Relaxed structures: amorphous Ge50Sn15S35

A learned potential made each cell by melting and quenching, and DFT then relaxed it at 0 K.

A cell of the glass, with its volume free (50 Ge, 35 S and 15 Sn atoms), relaxed in r2SCAN+rVV10:
100
Lattice="13.3165 0 0 0 13.3165 0 0 0 13.3165" pbc="T T T"
S 4.629 11.583 0.303
Ge 11.774 4.734 0.446
S 0.65 7.503 0.708
S 1.71 2.358 0.819
Ge 12.863 12.859 0.778
Sn 9.504 1.779 0.915
Ge 8.546 10.006 0.928
Ge 4.642 7.837 1.131
Ge 10.792 9.018 1.073
Ge 7.958 5.742 1.159
Ge 0.724 5.252 1.357
Ge 7.108 8.091 1.531
Ge 4.244 5.401 1.554
Ge 12.563 10.582 1.83
S 7.663 0.004 2.033
Ge 5.061 1.914 2.114
S 1.696 12.477 2.146
Ge 4.099 12.908 2.092
Ge 10.093 5.058 2.247
S 6.336 4.686 2.314
S 11.529 0.612 2.432
Ge 1.049 8.992 2.409
Ge 2.767 2.449 2.841
Ge 10.857 7.314 2.916
Ge 3.522 9.138 2.915
Ge 8.622 11.468 2.991
Ge 12.552 3.114 3.514
Ge 3.066 4.787 3.64
Ge 0.708 5.164 3.904
Ge 13.125 7.451 3.94
Ge 4.47 11.231 3.862
Ge 6.969 8.32 4.03
Ge 10.654 12.635 4.112
S 12.41 11.126 4.154
Ge 9.289 3.874 4.386
Ge 1.084 12.541 4.398
Ge 1.081 1.726 4.511
S 5.392 1.874 4.48
Ge 6.803 10.731 4.476
Ge 9.202 7.598 4.713
S 3.245 7.817 4.719
Sn 7.809 1.459 4.867
Ge 5.374 6.981 5.341
S 11.209 3.054 5.431
S 8.911 5.622 5.819
Ge 2.969 11.514 5.778
Sn 4.383 4.336 5.909
S 12.946 8.461 5.987
Ge 10.404 0.613 6.35
Ge 2.404 2.362 6.496
Sn 10.52 9.027 6.521
Ge 7.3 11.456 6.765
Ge 3.516 0.196 7.128
Ge 2.816 9.476 7.249
S 2.418 5.66 7.336
Ge 9.788 11.534 7.255
Ge 5.003 8.362 7.355
S 7.259 1.842 7.462
Ge 5.913 0.022 7.722
Ge 12.562 0.647 7.864
Sn 12.074 4.611 7.894
S 0.671 2.453 8.101
Sn 6.312 4.178 8.154
Sn 0.919 7.655 8.16
S 6.643 9.803 8.2
S 0.329 11.923 8.289
S 10.735 7.819 8.646
Sn 7.866 7.01 8.766
S 9.944 3.62 9.052
Ge 2.435 12.499 9.148
S 4.208 3.308 9.296
S 5.075 7.137 9.286
S 3.19 10.401 9.469
S 9.912 11.313 9.547
Ge 3.236 5.512 9.567
S 5.941 13.153 9.943
S 11.896 1.051 10.039
Sn 9.107 1.105 10.307
S 13.062 5.198 10.383
Ge 9.308 5.374 10.374
Ge 10.044 9.173 10.369
Sn 5.71 10.656 10.571
Sn 12.724 12.062 10.943
S 8.098 8.384 11.062
S 0.344 9.055 11.143
S 1.932 13.11 11.24
Sn 0.459 2.742 11.273
Ge 11.351 5.974 11.672
S 5.695 5.333 11.836
Sn 4.775 2.953 11.902
Ge 1.819 7.2 11.891
Ge 11.681 8.4 12.073
S 7.608 2.442 12.176
Ge 7.809 4.727 12.21
S 3.758 8.548 12.458
S 9.989 13.135 12.616
S 11.664 2.713 12.834
Sn 7.574 12.211 12.922
Sn 2.301 10.822 13.012
Ge 2.554 4.342 13.203

A cell of the glass, with its volume free (50 Ge, 35 S and 15 Sn atoms), relaxed in r2SCAN+rVV10:
100
Lattice="13.351 0 0 0 13.351 0 0 0 13.351" pbc="T T T"
Sn 8.034 2.579 0.077
Ge 0.554 6.422 0.197
Ge 4.907 9.842 0.152
Sn 0.985 0.835 0.304
S 5.598 2.104 0.289
S 0.642 8.651 0.455
Ge 11.628 5.565 0.567
S 9.893 12.571 0.708
Sn 8.67 10.337 1.032
S 10.514 7.451 1.126
Ge 2.365 5.235 1.397
S 3.913 12.677 1.64
Sn 5.139 5.037 1.882
Ge 9.046 0.955 1.958
Ge 4.86 1.34 2.472
Ge 2.248 1.749 2.469
Ge 11.854 3.959 2.49
Ge 4.825 10.873 2.531
Ge 0.972 3.816 2.833
S 12.368 0.188 2.898
S 8.126 4.057 2.86
Sn 12.997 8.844 2.953
Sn 8.578 6.767 3.072
S 5.646 7.281 3.196
Ge 7.203 11.16 3.167
S 7.373 0.084 3.311
Ge 10.856 1.833 3.467
S 10.357 10.802 3.541
S 1.606 7.366 3.625
Ge 1.231 11.059 3.628
Ge 1.079 0.191 3.96
S 11.014 5.554 4.003
S 3.375 10.332 4.348
Ge 9.584 8.951 4.652
S 5.235 4.307 4.964
Ge 4.452 6.527 4.975
Ge 10.107 12.691 4.99
Ge 7.886 3.809 5.143
Ge 1.438 4.111 5.21
S 4.11 1.205 5.534
Ge 7.583 10.18 5.462
Ge 1.069 6.485 5.613
Ge 10.443 3.022 5.745
S 8.379 6.034 5.805
Ge 0.034 10.39 5.761
Ge 11.997 6.355 5.927
Ge 11.535 8.775 6.084
Ge 3.583 3.343 6.178
Ge 0.458 0.719 6.284
Ge 12.921 2.983 6.345
Sn 7.425 0.989 6.445
Ge 12.129 12.35 6.426
Ge 3.817 10.836 6.637
S 8.571 11.84 6.646
Ge 5.929 9.67 7.213
Ge 5.317 7.284 7.279
S 9.899 1.429 7.432
Ge 3.995 13.244 7.372
Ge 1.655 9.98 7.515
Ge 1.519 7.534 7.816
Ge 7.432 6.136 7.875
Ge 1.806 0.422 8.32
Sn 10.897 5.591 8.281
S 7.525 3.862 8.427
S 5.88 0.336 8.505
S 13.024 3.482 8.575
Ge 3.629 4.015 8.567
Ge 3.532 6.527 8.747
Sn 10.626 9.773 8.724
S 11.988 12.096 8.749
S 9.061 7.236 9.01
Ge 0.868 11.659 9.181
Ge 1.685 2.689 9.343
Ge 12.988 6.907 9.384
Sn 9.95 3.022 9.511
Ge 6.132 9.341 9.662
S 4.171 10.616 9.916
Sn 5.689 3.19 10.135
S 12.423 8.913 10.359
Ge 7.308 11.389 10.581
S 9.523 10.792 10.943
S 6.409 5.519 11.083
Ge 3.183 7.105 11.125
Ge 0.969 6.019 11.221
S 8.145 1.116 11.27
Sn 5.475 0.388 11.626
Ge 1.185 3.591 11.565
Ge 1.486 11.546 11.585
Sn 10.454 13.238 11.572
S 2.523 0.215 11.749
Ge 3.124 9.626 11.678
S 10.635 5.126 11.937
S 12.81 2.511 12.599
Ge 4.956 6.296 12.733
Sn 11.588 9.389 12.932
S 6.584 11.408 12.932
S 2.888 3.6 12.995
Sn 8.297 5.513 12.988
S 6.318 8.155 13.083
S 13.251 11.921 13.139

A cell of the glass, with its volume free (50 Ge, 35 S and 15 Sn atoms), relaxed in r2SCAN+rVV10:
100
Lattice="13.3354 0 0 0 13.3354 0 0 0 13.3354" pbc="T T T"
Ge 8.79 7.861 0.019
S 9.558 1.35 0.105
S 10.732 6.618 0.107
Ge 2.373 2.611 0.198
Ge 2.788 8.874 0.246
Sn 9.986 3.852 0.545
Ge 0.728 7.491 0.51
Ge 4.9 7.78 1.218
Ge 2.019 11.134 1.201
Ge 9.769 11.288 1.355
Ge 0.453 1.455 1.462
Sn 5.189 3.861 1.488
Ge 11.703 8.171 1.529
S 12.045 11.466 1.477
S 6.447 1.511 1.574
S 3.74 12.635 1.554
S 12.633 3.46 1.869
Sn 1.72 4.802 1.911
Ge 6.449 9.628 1.887
Ge 8.933 9.12 2.163
Ge 8.894 1.537 2.299
S 8.72 12.569 2.846
Sn 8.028 6.133 2.987
S 4.096 6.564 2.961
Ge 0.368 11.271 3.249
S 0.468 0.336 3.437
S 6.781 3.998 3.543
S 3.243 3.183 3.556
Ge 5.573 11.233 3.571
Sn 4.819 0.669 3.705
Ge 11.958 6.847 3.716
Sn 2.141 8.107 3.932
S 10.223 5.423 4.278
Ge 12.258 3.576 4.361
S 0.357 5.504 4.388
S 3.708 10.11 4.517
S 12.216 8.769 4.99
Sn 4.916 4.953 5.118
Sn 9.142 9.233 5.076
Sn 1.435 2.241 5.243
S 7.009 6.993 5.184
S 6.882 10.634 5.368
Sn 8.093 13.071 5.78
S 3.151 0.412 6.091
S 9.58 2.152 6.079
S 5.922 2.529 6.153
S 10.111 11.43 6.24
S 2.733 7.247 6.356
Sn 5.13 8.919 6.509
Sn 1.57 11.429 6.469
S 12.636 0.791 6.753
Sn 9.087 6.558 6.777
S 11.941 4.318 7.147
Ge 13.032 9.204 7.121
Sn 7.899 3.677 7.32
S 2.3 3.883 7.383
Ge 4.832 1.154 7.591
Ge 11.165 2.205 7.679
Ge 0.973 7.171 7.72
S 3.652 10.837 7.849
S 7.927 8.87 7.886
Ge 0.433 4.808 8.388
S 11.13 8.679 8.361
Ge 9.635 10.634 8.418
Ge 0.407 12.996 8.409
Ge 6.926 13.248 8.362
Ge 3.365 2.591 8.945
S 5.477 5.795 9.121
Ge 7.822 2.002 9.425
S 12.119 11.926 9.595
Ge 1.658 1.172 9.878
Ge 10.207 1.998 9.984
S 1.489 8.064 9.957
Ge 7.246 9.16 10.016
Ge 6.337 11.466 9.97
S 9.697 5.905 10.126
Ge 3.958 10.926 10.081
Ge 4.53 4.184 10.467
Ge 11.075 7.722 10.531
Ge 5.58 7.423 10.696
Ge 13.169 4.489 10.791
Ge 3.459 8.728 11.134
Ge 2.711 12.71 11.117
Ge 11.04 13.273 11.125
Ge 10.76 4.134 11.18
Ge 6.49 2.91 11.305
Ge 9.309 9.276 11.4
Ge 0.074 6.891 11.453
Ge 0.718 2.411 11.736
S 3.445 5.214 12.025
Ge 9.522 11.616 12.238
Ge 7.127 12.119 12.155
Ge 0.91 11.94 12.485
Sn 12.547 9.913 12.652
Ge 12.753 0.566 12.779
Ge 6.101 0.931 12.754
S 7.314 4.467 12.851
Ge 6.549 6.703 12.882
Ge 3.696 0.588 12.997
S 6.004 10.368 13.074

A cell of the glass, with its volume free (50 Ge, 35 S and 15 Sn atoms), relaxed in r2SCAN+rVV10:
100
Lattice="13.3807 0 0 0 13.3807 0 0 0 13.3807" pbc="T T T"
Ge 3.715 6.182 0.148
Ge 11.237 11.012 0.17
Ge 12.627 13.34 0.162
Sn 8.649 0.624 0.366
Sn 6.745 4.159 0.459
Ge 2.671 9.526 0.616
S 11.09 1.58 0.794
S 4.593 2.412 0.829
S 9.702 6 1.16
Ge 12.085 8.972 1.395
Ge 5.025 9.379 1.385
Sn 1.494 0.032 1.698
Sn 5.579 12.03 1.924
S 8.183 2.885 2.2
S 1.082 2.889 2.257
Sn 11.94 3.651 2.336
Ge 0.862 9.624 2.276
Ge 6.886 7.779 2.54
Ge 3.803 6.287 2.631
S 6.026 5.591 2.725
S 7.785 10.987 2.854
Ge 4.392 2.662 3.14
Ge 9.224 6.97 3.123
S 0.627 11.569 3.385
Sn 9.369 13.033 3.357
Ge 10.958 8.586 3.518
Ge 2.449 4.233 3.628
S 1.234 7.891 3.739
Ge 3.244 0.565 3.766
Ge 6.784 2.621 3.941
Sn 3.913 8.402 4.478
S 4.393 12.124 4.472
S 10.883 2.313 4.661
S 12.897 5.197 4.702
S 6.485 8.188 4.831
S 7.475 0.671 4.912
Ge 12.717 7.468 4.876
Ge 7.207 10.503 5.118
Ge 9.61 9.743 5.245
Ge 9.124 5.938 5.423
S 10.35 11.896 5.615
S 2.106 1.051 5.682
Ge 11.038 4.31 5.675
Ge 7.152 4.442 5.667
Sn 2.681 10.772 5.958
Ge 2.023 3.342 6.106
Sn 12.906 12.267 6.123
S 3.278 6.633 6.2
Sn 9.38 1.38 6.722
Ge 5.117 5.505 6.686
Ge 9.915 7.909 6.927
Ge 12.407 7.776 7.312
S 7.638 3.237 7.523
S 4.797 10.543 7.471
Sn 5.287 13.124 7.515
S 12.921 10.001 7.647
S 4.112 3.665 7.698
S 11.483 3.774 7.788
Ge 0.271 2.955 8.032
S 6.181 6.698 8.292
S 7.609 12.415 8.495
S 11.687 13.206 8.481
Ge 1.966 12.163 8.771
Ge 9.098 8.902 9.024
Ge 0.366 0.657 9.263
Sn 11.1 10.828 9.275
Ge 0.021 6.933 9.486
Ge 7.268 10.413 9.475
Ge 3.35 4.816 9.571
Ge 4.902 9.779 9.692
Ge 0.899 4.622 9.76
Sn 7.035 4.67 9.829
S 3.781 13.364 9.794
Sn 9.121 1.105 9.898
S 9.533 5.392 9.927
Ge 4.281 7.18 9.947
Ge 1.989 8.258 10.261
S 11.364 2.411 10.667
Ge 1.336 10.678 10.753
Ge 9.441 7.401 10.995
S 4.288 3.343 11.065
Ge 11.874 7.827 11.211
Ge 4.391 11.697 11.319
Ge 12.387 10.235 11.443
S 9.729 12.614 11.527
Ge 13.204 1.402 11.565
Ge 7.992 11.1 11.724
S 7.878 2.266 11.934
Ge 0.876 3.632 12.042
Ge 5.668 6.78 12.04
Sn 10.081 3.942 12.245
S 6.324 12.479 12.461
S 5.754 9.074 12.589
Ge 1.921 7.6 12.665
Ge 2.404 11.669 12.833
Ge 3.183 3.857 12.981
Ge 8.162 7.467 13.234
S 12.675 4.815 13.267
Ge 12.95 7.139 13.266
S 9.067 9.82 13.264

A cell of the glass, with its volume free (50 Ge, 35 S and 15 Sn atoms), relaxed in r2SCAN+rVV10:
100
Lattice="13.4206 0 0 0 13.4206 0 0 0 13.4206" pbc="T T T"
Ge 12.294 5.151 0.12
Ge 4.085 1.471 0.398
Ge 0.191 0.569 0.664
Ge 1.83 2.449 0.66
Ge 6.538 6.462 0.656
Sn 7.827 0.403 0.82
S 1.26 8.051 0.848
Ge 1.578 11.811 0.836
S 10.141 12.356 1.115
Ge 2.439 6.15 1.233
S 11.443 9.174 1.199
Sn 8.927 9.946 1.177
S 5.975 11.727 1.15
Ge 3.849 12.727 1.53
Ge 6.016 2.42 1.64
S 9.429 3.133 1.563
S 8.498 6.97 1.659
Ge 11.607 3.613 1.991
Ge 4.672 6.847 2.186
S 4.415 9.028 2.529
S 0.385 11.31 2.73
Ge 12.405 1.319 2.753
Ge 2.2 2.968 3.04
Sn 13.323 8.712 2.962
Ge 10.463 13.132 3.205
Sn 8.852 5.163 3.405
S 1.837 5.318 3.432
S 11.407 5.305 3.478
S 8.231 0.207 3.556
Ge 4.616 3.033 3.638
S 4.138 12.744 3.736
S 8.406 9.954 3.898
Ge 4.134 5.448 4.174
Ge 0.708 1.666 4.436
Sn 1.741 12.584 4.585
Ge 7.874 2.261 4.698
Ge 10.016 11.273 4.825
Sn 4.712 9.728 4.99
Sn 9.494 7.938 5.066
S 2.11 10.136 5.435
S 11.475 9.625 5.48
S 10.067 2.256 5.607
Sn 13.404 6.822 5.789
Ge 4.729 1.896 5.924
Ge 4.177 7.125 6.052
S 12.852 12.515 6.115
Ge 6.82 12.307 6.226
S 7.32 5.896 6.428
S 12.869 4.364 6.453
S 3.136 0.361 6.703
S 6.786 1.312 6.743
Sn 10.274 4.617 6.716
S 9.104 11.951 6.749
Ge 0.903 2.487 6.787
S 2.218 6.486 7.111
S 4.039 3.696 7.197
Ge 7.962 8.006 7.388
Ge 12.557 0.843 7.544
Ge 5.389 5.596 7.547
Ge 1.73 10.486 7.7
Ge 10.069 1.228 7.832
Sn 12.359 10.684 7.921
Ge 5.686 9.022 8.111
S 12.958 7.936 8.228
Ge 3.513 12.123 8.322
Ge 5.934 11.468 8.51
Ge 1.881 8.205 8.661
S 10.642 3.293 8.898
Sn 13.024 4.262 9.188
Sn 2.529 2.819 9.273
Ge 9.241 7.125 9.458
Ge 0.004 0.317 9.844
Ge 11.729 6.569 9.826
S 8.178 5.132 9.88
Ge 6.003 5.676 9.911
Sn 9.552 11.916 9.971
S 5.132 2.26 10.288
Ge 5.359 7.977 10.326
Ge 2.38 13.054 10.299
S 1.95 10.828 10.685
Ge 2.923 7.588 10.876
Ge 5.981 12.125 10.929
Ge 2.626 5.082 10.984
S 13.245 2.219 11.057
S 11.922 12.585 11.167
S 7.86 13.274 11.412
Ge 4.905 4.211 11.543
S 12.659 7.826 11.457
Ge 4.359 0.525 11.564
Ge 9.064 8.14 11.705
S 11.001 4.621 11.793
S 9.899 10.199 11.813
Sn 9.073 2.999 12.351
Ge 6.671 8.288 12.423
Ge 11.694 1.105 12.499
Ge 5.493 10.431 12.738
Sn 2.746 9.71 12.758
Ge 1.319 4.632 13.045
Ge 11.16 7.401 13.149
Ge 6.62 4.122 13.304

A cell of the glass, with its volume free (50 Ge, 35 S and 15 Sn atoms), relaxed in r2SCAN+rVV10:
100
Lattice="13.3516 0 0 0 13.3516 0 0 0 13.3516" pbc="T T T"
Ge 3.478 11.732 0.099
Ge 10.014 9.579 0.163
S 1.935 6.221 0.635
Ge 7.616 10.197 0.723
S 7.702 7.091 0.843
S 7.193 12.579 0.765
Ge 4.963 0.059 1.034
S 11.597 6.034 1.138
Ge 4.044 9.55 1.227
Ge 10.167 0.848 1.422
Ge 12.339 2.241 1.701
Ge 0.247 0.121 1.949
Sn 3.952 5.051 2.03
Ge 2.156 7.999 2.089
Ge 11.305 9.824 2.265
Ge 11.517 12.333 2.426
Sn 8.992 3.904 2.487
Ge 6.255 9.418 2.716
S 8.475 1.351 2.936
S 6.631 4.431 3.085
Ge 13.147 8.243 3.061
Ge 0.288 3.668 3.291
Ge 12.321 5.878 3.346
Ge 3.92 0.87 3.43
Sn 7.48 6.878 3.492
S 3.278 6.867 3.727
Ge 2.877 3.342 3.814
S 9.706 9.456 3.818
Ge 1.551 0.068 4.003
S 3.427 10.387 4.125
S 6.647 11.303 4.155
Ge 10.066 5.788 4.462
Ge 4.659 12.194 4.816
Ge 11.169 12.908 4.774
Ge 1.509 11.175 5.007
Ge 9.324 1.176 5.065
Sn 5.896 2.405 5.271
S 12.72 2.971 5.31
Ge 0.104 9.197 5.277
Ge 10.147 10.898 5.589
Ge 13.186 0.743 5.681
Sn 10.098 3.547 6.04
S 7.484 0.473 6.191
Sn 6.388 6.386 6.415
Ge 10.085 7.408 6.418
S 8.047 8.437 6.359
Sn 1.959 4.068 6.575
S 3.775 2.003 6.746
Ge 11.556 9.354 6.785
Sn 7.784 11.108 6.791
Ge 3.89 7.696 6.885
Ge 1.364 7.887 6.861
S 7.437 3.796 7.027
S 0.016 6.097 7.002
S 1.924 11.353 7.235
Ge 4.116 11.923 7.306
S 3.943 5.434 7.568
Ge 12.762 0.921 8.155
Ge 5.561 10.128 8.206
S 9.825 6.156 8.316
Ge 11.275 3.061 8.447
Ge 3.748 0.691 8.557
S 11.335 12.593 8.768
Ge 7.609 6.569 8.879
S 3.923 8.586 9.112
S 9.406 1.814 9.166
Ge 7.437 2.999 9.17
S 1.501 3.576 9.241
Ge 1.638 8.642 9.192
Sn 11.515 10.071 9.397
S 8.952 10.215 9.45
Ge 1.509 1.292 9.562
Sn 12.566 5.497 9.586
Ge 5.651 1.334 10.038
Sn 3.488 5.127 10.156
S 0.731 10.484 10.168
S 7.098 12.976 10.155
Ge 5.673 11.212 10.422
S 7.451 4.863 10.45
S 1.528 6.815 10.5
Ge 8.115 8.376 10.481
S 11.816 8.003 10.825
Sn 10.831 0.686 11.174
S 3.665 11.89 11.156
S 11.216 3.385 11.668
Ge 1.387 1.477 12.048
Ge 9.906 7.605 11.984
Ge 6.514 9.535 11.972
S 11.138 11.17 12.282
Ge 5.122 1.636 12.465
S 3.211 2.903 12.609
S 4.607 8.372 12.567
Sn 0.129 10.139 12.67
Ge 8.472 0.698 12.75
Ge 13.269 5.793 12.837
Ge 13.128 3.228 12.932
S 7.177 2.6 12.954
Sn 9.576 5.056 13.041
Sn 5.67 5.999 13.107
Ge 1.209 12.658 13.23
